Relaxed structures: amorphous SiO2/HfO2 with an oxide layer of 75% Ba and 25% Nd

Each slab has the added oxide between SiO2 below and HfO2 above. Learned potentials melted, quenched and relaxed it. DFT then relaxed only its middle, for up to 12 steps.

A slab (Ba6Hf24Nd2O105Si24), relaxed in r2SCAN:
161
Lattice="10.5 0 0 0 10.5 0 0 0 30" pbc="T T F"
O 7.549 8.555 5.476
O 10.416 8.448 5.613
O 9.002 6.321 5.657
O 5.518 10.246 5.82
O 6.22 2.295 6.007
Si 8.935 7.883 6.017
O 3.552 1.296 6.117
O 8.865 1.651 6.2
O 2.268 9.375 6.229
O 0.997 1.225 6.346
O 2.024 6.709 6.27
O 0.493 4.634 6.416
Si 5.123 1.172 6.498
O 8.237 4.099 6.467
Si 1.264 8.144 6.516
Si 6.49 9.203 6.555
Si 7.66 2.62 6.719
Si 9.44 5.14 6.685
Si 2.34 0.419 6.751
Si 1.809 5.321 7.136
Si 10.136 1.412 7.171
O 3.163 4.462 7.438
O 5.609 8.139 7.41
O 8.773 8.165 7.625
O 7.305 10.165 7.603
O 9.89 0.076 8.049
O 5.156 1.197 8.135
O 0.75 8.021 8.065
O 10.246 2.674 8.199
O 9.471 5.821 8.163
O 7.465 2.416 8.323
Si 8.641 9.618 8.327
O 2.434 0.303 8.361
O 1.423 5.681 8.689
O 5.323 3.706 8.836
Si 4.047 4.688 8.83
O 4.529 6.225 8.842
Si 0.167 6.698 8.862
Si 5.025 7.752 8.886
Si 6.013 2.256 9.032
O 3.753 8.69 9.303
Si 2.737 9.834 9.546
Si 10.097 2.607 9.876
O 8.355 9.457 9.897
O 6.146 7.965 9.975
O 0.714 1.521 10.344
O 3.374 4.369 10.273
O 10.456 7.281 10.299
O 8.73 2.077 10.513
O 10.429 4.075 10.457
O 6.194 1.906 10.583
Si 7.341 8.673 10.919
O 2.283 10.094 10.996
O 8.11 7.282 11.376
O 2.954 1.995 11.508
Si 7.514 2.517 11.539
Si 1.606 1.057 11.611
Si 3.107 3.621 11.72
O 7.337 4.088 11.764
Si 9.71 7.261 11.753
Ba 5.789 6.014 12.007
Si 0.119 4.314 12.087
O 6.653 9.418 12.095
O 1.74 4.219 12.31
O 10.185 5.862 12.413
O 10.054 8.511 12.621
O 4.39 3.711 12.707
O 7.489 1.747 12.943
O 1.029 0.768 13.017
O 9.845 3.297 12.982
Ba 5.177 0.747 13.265
O 3.652 5.99 13.47
Nd 9.654 10.255 14.022
Si 4.244 4.67 14.18
Nd 8.103 3.868 14.405
O 5.837 5.004 14.585
Ba 1.341 6.598 14.74
O 3.495 3.69 15.177
O 9.466 5.384 15.315
O 0.351 9.066 15.363
O 4.997 10.361 15.551
O 7.756 10.36 15.559
O 6.374 8.094 16.134
O 8.892 2.617 16.15
Si 6.327 9.738 16.178
O 3.721 6.238 16.277
O 1.17 4.56 16.442
Hf 5.662 6.151 16.566
Ba 1.923 10.416 16.913
Ba 8.948 7.847 17.042
Hf 3.035 4.427 17.137
Hf 9.829 4.456 17.117
O 7.681 5.32 17.182
O 5.119 4.247 17.438
Hf 8.353 1.136 17.494
O 6.633 10.353 17.705
O 9.813 10.382 17.756
O 2.421 2.697 18.099
O 10.414 6.05 18.281
O 7.313 2.691 18.546
O 5.721 6.525 18.525
O 10.078 2.798 18.605
Ba 4.79 1.833 18.691
Hf 6.786 4.643 18.921
O 2.809 5.453 18.946
O 4.358 9.678 18.86
O 1.369 9.658 19.166
O 8.218 8.657 19.384
O 8.241 0.67 19.662
Hf 6.434 9.596 19.726
Hf 1.462 2.522 19.854
Hf 1.067 6.271 19.897
Hf 9.883 9.729 19.855
Hf 4.363 6.37 20.056
Hf 8.798 2.578 20.184
O 8.276 4.476 20.15
O 2.789 1.152 20.329
O 2.711 7.567 20.317
Hf 3.05 9.63 20.296
O 5.368 4.615 20.42
O 5.786 0.712 20.626
O 0.078 1.18 20.555
O 0.792 4.351 20.558
O 0.109 7.907 20.575
O 5.484 8.018 20.615
O 4.181 2.694 22.198
O 9.433 2.697 22.188
O 4.182 6.191 22.197
O 9.433 6.19 22.188
O 4.186 9.691 22.196
O 9.436 9.689 22.188
O 1.46 2.685 22.39
O 6.707 2.69 22.393
O 1.46 6.185 22.392
O 6.709 6.188 22.393
O 1.463 9.686 22.387
O 6.71 9.688 22.389
Hf 0.35 0.935 22.672
Hf 5.598 0.938 22.681
Hf 0.347 4.436 22.675
Hf 5.595 4.439 22.683
Hf 0.35 7.935 22.672
Hf 5.598 7.939 22.681
Hf 2.931 2.684 23.782
Hf 8.185 2.689 23.775
Hf 2.932 6.185 23.782
Hf 8.186 6.187 23.776
Hf 2.933 9.685 23.779
Hf 8.187 9.687 23.773
O 9.48 0.941 24.142
O 9.479 4.441 24.149
O 9.48 7.937 24.144
O 1.786 0.933 24.203
O 4.228 0.938 24.153
O 7.041 0.938 24.203
O 1.785 4.433 24.205
O 4.226 4.439 24.156
O 7.038 4.438 24.206
O 1.786 7.937 24.203
O 4.228 7.937 24.153
O 7.04 7.94 24.204

A slab (Ba6Hf24Nd2O105Si24), relaxed in r2SCAN:
161
Lattice="10.5 0 0 0 10.5 0 0 0 30" pbc="T T F"
O 5.884 4.93 5.408
O 6.747 2.186 5.494
O 7.482 9.965 5.56
O 4.007 6.961 5.692
O 6.456 7.503 5.706
O 4.28 2.982 5.857
O 2.08 8.963 5.9
O 2.395 1.121 5.976
O 1.597 6.34 6.029
Si 5.82 3.424 6.064
O 1.711 3.65 6.06
Si 5.43 6.338 6.135
Si 7.099 0.85 6.36
Si 2.645 7.499 6.382
O 8.898 7.745 6.418
Si 7.484 8.54 6.372
Si 2.865 2.581 6.497
O 9.919 5.189 6.479
Si 1.023 4.974 6.671
Si 1.762 10.338 6.731
O 0.201 0.15 7.06
O 5.765 0.5 7.26
Si 9.241 6.435 7.309
O 8.332 1.097 7.38
O 6.34 3.605 7.604
O 5.428 6.012 7.75
O 7.07 8.876 7.92
O 7.943 5.783 8
O 2.886 7.628 7.986
O 3.097 2.569 8.096
Si 9.657 0.679 8.191
O 2.472 10.2 8.174
O 1.308 4.886 8.273
Si 6.574 5.019 8.387
O 10.321 6.966 8.43
Si 6.027 9.979 8.511
Si 3.154 8.936 8.908
O 10.076 2.051 8.985
O 4.735 9.194 9.038
Si 0.517 5.786 9.319
O 9.55 9.98 9.253
Si 3.039 2.426 9.708
O 6.652 0.244 9.793
O 9.979 4.61 9.892
O 6.198 4.958 9.972
O 1.67 3.122 10.15
Si 0.069 3.064 10.167
O 4.29 3.238 10.303
O 2.555 8.915 10.394
O 3.127 0.987 10.485
O 1.326 6.428 10.501
Si 4.89 4.592 10.93
Si 9.81 9.838 10.85
O 3.716 5.692 11.159
O 0.717 0.09 11.294
Si 2.32 10.272 11.27
Si 7.027 0.073 11.379
O 9.896 8.374 11.426
O 8.66 0.292 11.56
O 10.256 2.859 11.753
Si 2.249 6.082 11.816
O 6.782 9.028 11.798
Ba 9.22 5.872 12.195
O 6.297 1.133 12.326
O 5.432 4.222 12.409
O 1.406 4.826 12.451
O 6.578 6.63 12.598
O 2.845 10.107 12.774
O 2.168 7.264 12.861
Si 0.911 3.331 12.961
O 2.192 2.415 13.107
Si 6.988 8.147 13.17
Nd 4.2 1.39 13.34
Si 6.248 5.244 13.431
O 7.66 4.547 13.692
O 8.532 8.042 13.71
Nd 0.34 8.798 13.67
Ba 8.182 2.176 14.115
O 10.434 3.526 14.21
O 6.037 8.668 14.33
O 5.308 5.585 14.679
Ba 3.716 7.877 15.044
O 5.052 0.938 15.348
O 1.079 7.553 15.436
O 10.1 9.866 15.582
O 6.553 3.297 16.132
Ba 10.437 5.229 16.228
Ba 7.668 8.962 16.327
O 7.664 6.188 16.546
Hf 5.992 5.204 16.606
Hf 5.318 2.004 16.929
O 2.48 9.764 16.93
O 3.842 3.336 17.015
Hf 0.613 8.832 16.955
O 4.357 6.37 17.217
O 9.786 7.332 17.538
O 6.671 1.145 18.214
O 1.604 1.44 18.443
O 1.67 4.939 18.38
O 6.673 4.966 18.521
O 2.074 8.023 18.646
O 7.136 8.033 18.589
Hf 2.693 3.087 18.69
Hf 8.332 6.36 18.689
Hf 3.212 6.317 18.84
O 10.412 9.574 18.814
Hf 2.782 10.312 18.827
O 9.476 4.54 18.866
O 4.128 1.577 18.993
O 3.959 4.412 19.619
O 4.666 9.712 19.555
Ba 9.929 1.376 19.858
Hf 5.88 1.097 20.012
Hf 0.441 4.979 20.133
O 4.663 6.79 20.088
Hf 0.658 8.249 20.137
Hf 6.003 8.314 20.146
Hf 5.771 4.859 20.25
O 9.775 6.773 20.172
O 1.495 3.248 20.506
O 6.633 2.968 20.596
O 1.822 6.475 20.638
O 1.833 9.93 20.626
O 7.121 6.449 20.664
O 7.062 10.084 20.677
O 0.519 1.302 22.296
O 5.77 1.299 22.298
O 0.515 4.789 22.307
O 5.766 4.789 22.3
O 0.517 8.288 22.296
O 5.768 8.289 22.294
O 3.043 1.292 22.487
O 8.294 1.296 22.495
O 3.04 4.788 22.5
O 8.291 4.792 22.503
O 3.039 8.286 22.485
O 8.291 8.294 22.491
Hf 1.924 3.039 22.786
Hf 7.175 3.043 22.788
Hf 1.923 6.536 22.785
Hf 7.176 6.542 22.783
Hf 1.928 10.04 22.773
Hf 7.178 10.044 22.782
Hf 4.51 1.289 23.878
Hf 9.763 1.293 23.881
Hf 4.511 4.787 23.883
Hf 9.759 4.791 23.89
Hf 4.508 8.287 23.873
Hf 9.76 8.292 23.878
O 5.799 6.541 24.25
O 0.551 10.044 24.241
O 5.799 10.04 24.245
O 0.551 3.039 24.26
O 3.36 3.035 24.312
O 5.799 3.041 24.258
O 8.612 3.042 24.317
O 0.55 6.544 24.257
O 3.361 6.542 24.309
O 8.61 6.547 24.311
O 3.361 10.037 24.299
O 8.612 10.043 24.309

A slab (Ba6Hf24Nd2O105Si24), relaxed in r2SCAN:
161
Lattice="10.5 0 0 0 10.5 0 0 0 30" pbc="T T F"
O 0.84 8.941 5.372
O 9.098 7.178 5.615
O 3.725 9.862 5.636
O 5.346 7.885 5.691
O 6.382 10.398 5.826
O 1.665 0.791 5.939
O 8.989 4.465 5.877
O 8.192 1.866 6.032
O 2.261 3.598 6.104
O 4.191 5.452 6.068
O 6.791 5.821 6.092
Si 2.143 9.735 6.077
Si 9.937 8.491 6.151
O 8.937 9.77 6.241
Si 5.168 9.394 6.259
Si 8.383 5.905 6.361
Si 7.77 0.373 6.54
Si 5.375 6.476 6.49
Si 1.586 2.216 6.701
Si 9.028 3.075 6.729
O 0.037 2.566 6.907
Si 2.922 4.879 6.895
O 1.899 6.135 7.134
O 2.336 8.826 7.438
O 10.449 7.977 7.606
Si 1.474 7.513 7.914
O 5.347 9.317 7.888
O 8.534 5.994 7.987
O 7.542 0.557 8.136
O 2.355 1.893 8.088
O 5.153 6.781 8.087
O 8.458 3.424 8.227
O 3.437 4.273 8.326
Si 5.214 8.133 9.002
Si 2.932 2.97 9.141
Si 8.52 4.809 9.097
O 1.256 7.162 9.476
Si 7.706 0.795 9.726
O 6.64 7.872 9.729
O 6.99 4.624 9.784
O 3.919 8.388 9.916
O 4.471 2.962 9.972
O 6.76 2.004 10.116
O 9.758 4.892 10.094
O 1.899 3.17 10.337
O 9.322 8.467 10.269
O 9.192 1.05 10.363
Si 6.016 3.394 10.366
Si 0.333 7.913 10.606
O 7.199 10.087 10.689
Si 7.711 8.518 10.778
O 1.42 9.005 11.132
Si 3.105 8.828 11.289
Si 10.019 5.248 11.656
O 0.02 6.783 11.757
Si 1.577 3.046 11.934
O 3.601 10.205 11.888
Si 9.457 1.321 11.955
O 0.476 1.827 12.004
O 6.204 3.697 11.998
O 7.5 7.908 12.205
O 0.679 4.37 12.317
O 3.329 7.544 12.262
O 8.598 5.033 12.402
O 8.379 2.412 12.466
Si 7.635 3.771 12.897
O 2.675 2.788 13.02
O 9.345 0.136 13.07
Ba 5.566 0.564 13.174
Ba 5.792 6.218 13.297
Ba 1.731 0.292 13.806
Si 3.285 7.657 13.947
Ba 9.315 7.779 14.049
O 4.7 8.517 14.203
O 7.237 4.109 14.377
O 1.936 8.388 14.381
O 3.414 6.15 14.464
Si 8.882 0.239 14.768
O 7.436 10.003 14.786
O 9.041 1.705 15.328
Ba 1.829 4.31 15.354
O 7.089 7.17 15.383
O 10.038 9.873 15.537
O 10.071 6.057 15.614
O 4.833 0.254 15.931
Hf 5.972 8.768 15.89
O 2.022 1.431 16.018
Nd 8.262 5.096 16.389
O 4.544 7.714 16.788
Ba 1.278 7.797 16.775
O 10.085 3.587 16.894
Hf 3.715 1.454 16.986
O 4.367 3.347 17.003
Nd 10.422 1.268 17.225
O 6.63 8.91 17.907
O 1.503 5.652 18.244
O 1.641 2.721 18.295
O 6.963 2.897 18.257
O 6.518 5.901 18.315
O 0.844 9.664 18.512
Hf 5.355 4.065 18.607
Hf 5.013 7.5 18.645
Hf 0.159 4.169 18.662
O 9.163 5.508 18.744
O 3.27 0.696 18.808
O 2.968 7.83 18.885
O 8.765 0.207 19.384
O 4.216 5.705 19.429
O 9.659 2.669 19.566
O 4.284 2.992 19.827
O 4.796 9.27 19.752
Hf 7.055 9.48 19.762
Hf 2.357 6.135 19.933
O 8.802 8.07 19.86
Hf 2.831 9.55 19.895
Hf 2.485 2.338 20.01
Hf 7.789 2.334 19.958
Hf 7.763 6.108 19.957
Hf 10.204 9.454 20.06
O 6.557 0.791 20.545
O 1.48 4.245 20.503
O 6.878 4.249 20.483
O 6.431 7.595 20.484
O 1.366 0.579 20.603
O 1.221 7.898 20.59
O 2.617 2.486 22.176
O 7.865 2.497 22.167
O 2.619 5.992 22.174
O 7.868 5.983 22.167
O 2.615 9.488 22.175
O 7.863 9.485 22.167
O 0.091 2.49 22.362
O 5.339 2.49 22.362
O 0.094 5.991 22.367
O 5.342 5.989 22.36
O 0.089 9.49 22.361
O 5.337 9.49 22.363
Hf 6.457 7.74 22.649
Hf 1.208 0.74 22.658
Hf 6.455 0.74 22.65
Hf 1.211 4.24 22.658
Hf 6.462 4.24 22.653
Hf 1.21 7.741 22.66
Hf 3.876 2.488 23.758
Hf 9.123 2.489 23.751
Hf 3.879 5.988 23.756
Hf 9.123 5.987 23.753
Hf 3.873 9.488 23.758
Hf 9.121 9.488 23.75
O 2.582 0.738 24.129
O 7.831 0.741 24.116
O 2.587 4.241 24.128
O 7.834 4.242 24.128
O 2.585 7.741 24.131
O 7.833 7.737 24.119
O 5.025 0.739 24.182
O 10.272 0.739 24.18
O 5.029 4.239 24.18
O 10.276 4.238 24.181
O 5.027 7.738 24.179
O 10.273 7.741 24.183

A slab (Ba6Hf24Nd2O105Si24), relaxed in r2SCAN:
161
Lattice="10.5 0 0 0 10.5 0 0 0 30" pbc="T T F"
O 9.739 0.756 5.407
O 1.187 9.284 5.537
O 9.006 8.667 5.735
O 8.738 3.546 5.834
O 8.251 6.157 5.819
Si 10.173 9.781 5.993
O 3.973 8.956 6.136
O 2.245 6.961 6.194
O 6.047 0.08 6.252
Si 9.345 2.083 6.318
O 5.645 2.652 6.344
O 3.972 4.904 6.343
O 6.487 8.022 6.405
Si 2.411 8.58 6.409
Si 8.047 7.609 6.532
Si 8.325 4.835 6.756
Si 5.438 9.182 6.812
O 3.032 2.526 6.862
O 0.265 2.458 6.984
Si 4.377 3.445 6.975
Si 6.451 1.424 7.056
Si 2.793 5.747 7.122
O 8.058 1.578 7.178
Si 1.647 2.975 7.616
O 1.712 4.614 7.594
O 6.914 4.845 7.603
O 10.213 9.863 7.614
O 9.506 5.06 7.868
O 2.159 9.079 7.945
O 8.411 7.379 8.141
O 3.34 6.514 8.435
O 4.755 3.789 8.536
O 0.404 7.352 8.538
O 5.422 9.258 8.455
O 5.941 1.275 8.589
Si 0.667 8.96 8.558
Si 9.608 6.411 8.767
O 1.731 2.239 9.046
Si 6.05 4.673 8.984
Si 6.056 10.4 9.429
O 5.387 5.97 9.815
O 7.06 3.899 9.969
Si 3.758 6.445 10.017
O 0.375 9.421 10.011
O 7.518 10.04 10.094
O 9.217 6.23 10.298
Si 1.937 2.159 10.662
O 5.067 10.413 10.652
O 2.912 5.355 10.807
O 3.501 1.931 11.013
O 3.665 7.809 10.967
O 1.185 0.915 11.353
O 7.837 1.727 11.408
Si 7.628 3.331 11.391
O 1.375 3.451 11.385
Ba 6.869 7.633 11.445
Si 0.499 9.981 11.492
Si 7.952 0.121 11.657
O 9.053 4.024 11.684
Si 4.314 0.768 11.774
Si 9.505 5.591 11.8
O 9.498 10.203 12.02
Si 1.944 4.823 12.06
O 0.574 5.74 12.114
O 1.368 8.852 12.276
Si 2.999 8.565 12.384
O 6.476 3.757 12.467
O 3.483 10.122 12.514
O 7.078 9.806 12.693
O 5.313 1.387 12.832
O 8.539 6.374 12.784
O 2.667 4.726 13.436
Si 5.995 2.658 13.613
O 3.454 7.852 13.715
O 7.238 2.179 14.49
O 4.848 3.261 14.54
Ba 4.646 5.767 14.693
Ba 9.159 5.25 15.213
O 10.322 3.168 15.384
Ba 5.608 9.973 15.406
Nd 9.227 1.375 15.821
Ba 2.241 2.883 15.972
Ba 1.515 8.379 16.223
O 0.46 0.178 16.576
O 4.085 0.901 16.603
O 7.109 4.888 16.588
O 7.189 0.746 16.73
Nd 5.827 2.9 16.656
O 3.96 4.779 16.729
O 10.483 6.52 16.877
O 9.188 1.739 18.241
O 5.542 6.728 18.318
O 2.287 6.868 18.322
O 5.642 9.534 18.338
O 2.104 1.632 18.407
O 1.982 4.296 18.428
O 2.185 9.562 18.424
O 9.155 4.628 18.501
O 9.123 9.644 18.472
Hf 3.849 0.466 18.643
O 5.639 1.561 18.618
O 5.611 4.153 18.609
Hf 3.854 5.533 18.637
Hf 7.198 5.451 18.553
Hf 0.486 5.674 18.587
Hf 0.411 0.436 18.653
Hf 7.408 0.419 18.73
O 7.655 7.182 19.579
Hf 5.641 8.214 19.848
Hf 9.171 3.113 19.949
O 0.28 7.197 19.893
Hf 2.073 2.999 20.009
Hf 2.239 8.24 19.962
Hf 9.163 8.429 20.045
Hf 5.613 2.891 20.141
O 3.812 1.847 20.226
O 0.321 1.895 20.175
O 7.493 1.89 20.188
O 3.928 7.113 20.197
O 3.822 4.388 20.409
O 7.356 4.433 20.42
O 3.923 9.627 20.364
O 7.338 9.616 20.436
O 0.43 9.692 20.411
O 0.382 4.43 20.461
O 2.137 3.271 22.106
O 5.625 3.268 22.109
O 9.112 3.27 22.103
O 2.147 8.523 22.099
O 5.637 8.52 22.104
O 9.127 8.521 22.101
O 9.128 0.549 22.294
O 2.133 0.55 22.292
O 5.631 0.55 22.301
O 2.135 5.798 22.302
O 5.631 5.799 22.307
O 9.13 5.796 22.301
Hf 0.38 4.69 22.586
Hf 3.883 4.685 22.595
Hf 7.377 4.684 22.592
Hf 0.381 9.939 22.579
Hf 3.883 9.935 22.583
Hf 7.379 9.935 22.585
Hf 2.129 2.021 23.687
Hf 5.627 2.022 23.694
Hf 9.124 2.022 23.686
Hf 2.138 7.276 23.687
Hf 5.635 7.275 23.694
Hf 9.133 7.274 23.687
O 0.378 0.881 24.104
O 3.875 0.875 24.11
O 7.38 0.875 24.112
O 0.372 3.32 24.053
O 3.877 3.318 24.072
O 7.371 3.319 24.07
O 0.384 6.134 24.11
O 3.882 6.13 24.118
O 7.386 6.128 24.116
O 0.388 8.573 24.05
O 3.888 8.572 24.062
O 7.384 8.571 24.064

A slab (Ba6Hf24Nd2O105Si24), relaxed in r2SCAN:
161
Lattice="10.5 0 0 0 10.5 0 0 0 29" pbc="T T F"
O 8.508 2.124 5.115
O 8 7.351 5.126
O 0.157 7.94 5.082
O 2.84 7.321 5.165
O 0.565 1.267 5.269
O 5.411 6.386 5.33
O 2.162 9.77 5.279
O 5.884 2.443 5.355
O 3.276 1.653 5.486
O 7.429 4.682 5.483
O 9.048 9.944 5.481
Si 9.534 1 5.748
Si 1.643 8.293 5.662
Si 9.2 8.319 5.732
Si 7.337 3.072 5.788
Si 6.974 6.236 5.801
Si 1.981 0.748 5.895
Si 3.934 6.487 6.024
O 3.195 5.057 6.249
Si 4.66 1.943 6.304
O 4.979 0.571 7.12
O 9.196 7.953 7.335
O 1.437 8.235 7.259
O 9.583 1.3 7.351
O 7.467 2.858 7.397
O 4.41 3.12 7.394
O 7.012 6.582 7.403
O 1.915 0.639 7.54
Si 3.121 4.091 7.537
O 4.149 7.168 7.466
O 1.792 3.168 7.669
O 7.395 0.229 7.967
Si 8.22 1.629 8.155
Si 5.835 0.018 8.373
Si 8.152 7.243 8.363
Si 1.863 1.843 8.632
O 3.194 4.933 8.876
Si 4.314 7.768 8.917
Si 1.35 8.123 8.891
O 5.288 9.091 8.898
O 8.892 5.898 8.951
O 0.914 6.565 9.239
O 5.688 1.227 9.481
O 2.904 8.237 9.485
O 3.153 1.916 9.625
O 7.709 8.139 9.601
O 0.519 9.231 9.617
O 0.69 1.734 9.71
O 8.621 2.125 9.653
Si 10.164 5.816 9.923
O 4.852 6.552 9.956
O 10.372 4.203 10.117
Si 4.052 5.113 10.199
Si 4.616 2.133 10.256
O 5.006 3.75 10.33
Si 10.041 2.651 10.377
Ba 9.218 9.635 11.183
O 3.034 5.165 11.429
O 9.912 6.507 11.377
O 4.594 1.581 11.767
O 6.857 0.123 11.936
O 9.907 2.275 11.909
Ba 7.415 3.279 12.046
Ba 6.057 7.964 11.987
O 7.475 5.692 12.159
Ba 1.949 1.363 12.621
Si 8.832 6.39 12.62
Si 5.707 0.786 12.826
Si 2.894 5.135 13.065
O 8.462 7.874 13.184
O 4.204 6.093 13.432
O 2.885 3.632 13.603
O 1.61 5.98 13.576
O 4.825 10.142 13.559
O 6.154 1.994 13.814
O 9.561 5.521 13.831
O 0.847 0.309 14.467
Si 0.409 6.019 14.686
O 5.815 7.596 14.841
Si 4.382 6.807 14.9
O 0.052 7.524 15.144
O 3.458 8.121 15.196
Hf 5.061 9.534 15.504
Ba 4.507 2.976 15.605
Nd 8.174 7.651 15.599
Ba 10.26 2.368 15.693
Nd 1.525 9.221 15.821
O 7.029 9.936 15.773
O 4.026 5.626 15.93
O 3.571 0.304 16.005
O 0.673 5.097 15.963
O 7.238 5.523 16.123
O 8.86 9.031 17.547
O 8.658 1.466 17.594
O 2.159 1.946 17.636
O 9.875 3.713 17.637
O 5.22 9.571 17.604
Hf 7.316 0.067 17.716
O 5.47 1.615 17.733
O 1.986 7.082 17.693
O 5.468 7.012 17.828
Hf 3.673 5.888 17.902
O 8.939 6.411 17.935
Hf 6.933 5.547 17.997
Hf 3.517 0.481 18.082
Hf 0.308 5.425 18.091
O 1.786 9.768 18.054
O 5.074 4.391 18.245
O 2.265 4.583 18.37
O 7.388 3.953 19.117
Hf 9.069 2.731 19.224
Hf 8.793 7.992 19.25
Hf 5.684 2.761 19.33
Hf 1.759 2.888 19.345
Hf 2.072 8.275 19.339
Hf 5.423 8.384 19.336
O 7.182 9.387 19.409
O 3.742 9.531 19.642
O 3.705 1.901 19.749
O 3.691 6.936 19.75
O 0.229 7.28 19.687
O 0.215 1.618 19.803
O 7.243 1.555 19.828
O 0.193 4.305 19.792
O 7.149 6.859 19.764
O 8.964 2.841 21.449
O 5.463 8.096 21.449
O 8.96 8.092 21.45
O 1.965 2.84 21.454
O 5.462 2.847 21.451
O 1.966 8.089 21.453
O 1.963 0.311 21.645
O 5.463 0.319 21.643
O 8.964 0.314 21.645
O 1.963 5.561 21.647
O 5.463 5.569 21.65
O 8.963 5.564 21.64
Hf 0.214 1.428 21.935
Hf 3.712 1.432 21.935
Hf 7.214 1.433 21.932
Hf 0.214 6.678 21.932
Hf 3.712 6.681 21.937
Hf 7.214 6.683 21.933
Hf 1.962 4.092 23.038
Hf 5.462 4.095 23.038
Hf 8.963 4.094 23.032
Hf 1.962 9.342 23.037
Hf 5.463 9.346 23.034
Hf 8.962 9.343 23.035
O 0.213 2.798 23.406
O 3.714 2.8 23.41
O 7.213 2.8 23.406
O 0.211 8.048 23.404
O 3.714 8.05 23.41
O 7.213 8.05 23.408
O 0.21 5.241 23.461
O 3.711 5.241 23.465
O 7.216 5.243 23.46
O 0.213 10.49 23.464
O 3.712 10.491 23.461
O 7.212 10.493 23.459

A slab (Ba6Hf24Nd2O105Si24), relaxed in r2SCAN:
161
Lattice="10.5 0 0 0 10.5 0 0 0 30" pbc="T T F"
O 2.934 7.616 5.278
O 2.021 5.082 5.431
O 2.283 10.496 5.646
O 10.009 3.853 5.797
O 4.697 5.555 5.836
Si 3.159 6.142 5.962
O 1.854 2.555 6.051
O 7.084 4.106 6.052
Si 1.091 3.98 6.23
Si 2.674 8.983 6.16
O 6.705 0.15 6.41
Si 2.622 1.268 6.63
O 4.266 1.364 6.617
Si 8.585 3.684 6.643
O 9.384 10.019 6.607
Si 6.032 5.204 6.726
O 4.204 9.258 6.737
Si 5.177 0.056 7.017
O 8.49 2.088 6.987
O 6.965 6.523 6.979
O 1.292 8.655 6.991
Si 8.154 0.487 7.138
O 9.471 7.399 7.21
Si 10.236 8.835 7.402
O 2.877 6.383 7.549
O 1.141 4.42 7.796
O 8.774 4.814 7.823
Si 8.352 6.4 7.842
O 2.164 1.002 8.19
O 5.543 4.683 8.2
Si 2.068 5.465 8.612
O 5.476 10.496 8.58
O 8.065 0.122 8.716
O 10.206 9.215 8.983
O 3.174 4.52 9.323
O 4.81 2.417 9.435
Si 4.693 4.037 9.418
O 8.187 6.867 9.386
Si 1.461 0.977 9.688
Si 9.242 10.244 9.736
O 1.278 6.252 9.757
Si 5.526 0.987 9.916
O 10.303 1 9.901
O 1.909 2.284 10.535
O 2.069 10.178 10.458
O 6.88 1.368 10.646
O 5.45 4.764 10.667
Ba 7.958 3.643 10.791
Si 8.447 7.623 10.858
O 8.552 9.332 10.874
O 4.628 0.111 11.005
Si 0.713 6.287 11.298
O 9.965 7.27 11.281
O 0.091 4.782 11.623
Si 3.188 10.236 11.638
O 3.748 3.474 11.946
O 7.315 7.277 11.867
Si 2.498 2.503 12.036
Si 4.916 4.62 12.23
O 1.832 6.715 12.373
O 2.816 1.002 12.633
O 3.233 8.948 12.578
O 6.233 3.834 12.851
O 9.285 3.004 13.031
O 1.428 3.089 13.084
Si 0.091 4.021 13.096
O 4.444 5.772 13.147
Ba 6.931 9.525 13.06
Si 2.216 7.937 13.466
O 0.805 8.669 13.741
O 9.2 0.476 14.058
O 7.146 1.9 14.199
Si 8.771 2.005 14.314
Si 6.005 3.064 14.298
O 0.13 5.039 14.29
O 4.565 2.427 14.413
O 8.35 8.261 14.729
O 2.935 7.574 14.842
Ba 2.794 4.912 15.002
Hf 9.996 9.378 15.056
Nd 3.151 0.904 15.319
O 6.212 4.123 15.5
O 9.265 2.745 15.623
Ba 8.693 5.75 15.654
O 0.987 0.145 15.864
O 2.15 2.678 16.069
Ba 5.464 7.51 16.471
O 4.51 9.94 16.616
O 9.88 8.758 16.963
Nd 0.38 2.033 17.093
O 4.105 5.137 17.25
Hf 5.532 3.699 17.445
O 6.871 2.012 17.508
O 7.086 9.48 17.631
O 4.291 1.904 17.7
Ba 2.243 8.958 17.776
O 7.076 4.856 17.865
Hf 5.687 0.286 18.068
O 1.793 6.683 18.616
Hf 8.746 8.761 18.582
O 9.652 6.839 18.706
O 9.28 0.513 18.763
O 1.592 0.686 18.826
O 1.712 3.607 18.776
O 9.405 3.704 18.833
O 4.529 7.293 18.846
Hf 8.12 2.07 19.098
Hf 2.985 2.139 19.222
Hf 3.449 5.688 19.166
O 7.244 7.316 19.19
Hf 8.235 5.55 19.335
O 4.635 3.914 19.501
O 4.851 9.868 19.687
O 6.562 1.295 19.957
O 10.244 8.969 20.046
Hf 0.732 7.153 20.284
Hf 0.399 3.847 20.367
Hf 5.693 7.997 20.412
Hf 0.118 0.395 20.529
O 1.915 5.322 20.665
O 2.326 8.448 20.739
O 1.42 2.066 20.8
O 7.173 4.665 20.835
O 4.006 1.809 20.893
O 9.325 2.045 20.879
O 9.719 5.483 20.894
O 7.106 9.375 20.902
O 4.407 5.953 21.361
Hf 5.321 3.973 21.545
Hf 5.46 0.355 21.555
O 6.841 7.12 22
O 4.843 8.686 22.24
O 1.316 10.495 22.239
O 6.245 2.367 22.271
O 0.951 3.85 22.364
O 1.17 7.11 22.379
O 9.327 10.47 22.362
Hf 2.527 1.858 22.501
Hf 8.166 5.538 22.618
O 9.213 7.328 22.616
Hf 8.133 1.715 22.653
O 3.576 3.677 22.653
Hf 2.47 5.471 22.678
Hf 2.759 8.895 22.687
O 3.754 0.319 22.925
O 8.822 3.634 22.858
O 6.826 0.131 23.021
Hf 7.829 8.838 23.024
O 6.257 5.051 23.398
Hf 5.384 6.915 23.477
O 3.388 7.061 23.739
Hf 0.134 0.068 23.951
Hf 10.459 3.683 24.058
Hf 0.073 7.221 24.077
O 1.347 1.9 24.164
O 9.342 1.718 24.345
O 1.427 8.946 24.317
O 1.339 5.325 24.387
O 9.363 5.509 24.398
O 6.659 8.041 24.429
O 9.4 8.978 24.502
